Relaxed structures: FrK2CrO4

One point defect at a time was put into FrK2CrO4: O vacancy; Cr vacancy. The perfect cell has 32 atoms. Its lattice was held, and the atoms relaxed.

FrK2CrO4 (I-42m), spin-polarized, relaxed in r2SCAN+rVV10:
{"group": "I-42m", "cell": {"a": 6.37, "c": 7.775}, "sites": [["Cr", "2b", 0, 0, 0.5], ["Fr", "2a", 0, 0, 0], ["K", "4d", 0, 0.5, 0.25], ["O", "8i", 0.159, 0.159, 0.3811]]}

A neutral Cr vacancy in FrK2CrO4 (I-42m), 32-atom cell, spin-polarized, relaxed in r2SCAN:
{"group": "I-4m2", "cell": {"a": 9.067, "c": 15.727}, "sites": [["Cr", "2b", 0, 0, 0.5], ["Cr", "2c", 0, 0.5, 0.25], ["Cr", "2d", 0, 0.5, 0.75], ["Fr", "4e", 0, 0, 0.1248], ["Fr", "4f", 0, 0.5, 0.5034], ["K", "16j", 0.245, 0.2491, 0.3875], ["O", "8i", 0, 0.1502, 0.5586], ["O", "8i", 0, 0.2363, 0.0175], ["O", "8i", 0, 0.351, 0.8097], ["O", "8i", 0, 0.3512, 0.3099]]}

A neutral Cr vacancy in FrK2CrO4 (I-42m), 32-atom cell, spin-polarized, relaxed in PBEsol:
{"group": "I-4m2", "cell": {"a": 9.015, "c": 15.627}, "sites": [["Cr", "2b", 0, 0, 0.5], ["Cr", "2c", 0, 0.5, 0.25], ["Cr", "2d", 0, 0.5, 0.75], ["Fr", "4e", 0, 0, 0.1208], ["Fr", "4f", 0, 0.5, 0.5036], ["K", "16j", 0.2434, 0.2487, 0.3865], ["O", "8i", 0, 0.1523, 0.5589], ["O", "8i", 0, 0.2386, 0.0171], ["O", "8i", 0, 0.35, 0.8104], ["O", "8i", 0, 0.3502, 0.3106]]}

A neutral Cr vacancy in FrK2CrO4 (I-42m), 32-atom cell, spin-polarized, relaxed in r2SCAN+rVV10:
{"group": "I-4m2", "cell": {"a": 9.008, "c": 15.551}, "sites": [["Cr", "2b", 0, 0, 0.5], ["Cr", "2c", 0, 0.5, 0.25], ["Cr", "2d", 0, 0.5, 0.75], ["Fr", "4e", 0, 0, 0.1278], ["Fr", "4f", 0, 0.5, 0.503], ["K", "16j", 0.2459, 0.2496, 0.3883], ["O", "8i", 0, 0.1518, 0.559], ["O", "8i", 0, 0.235, 0.0153], ["O", "8i", 0, 0.35, 0.8102], ["O", "8i", 0, 0.3502, 0.3105]]}
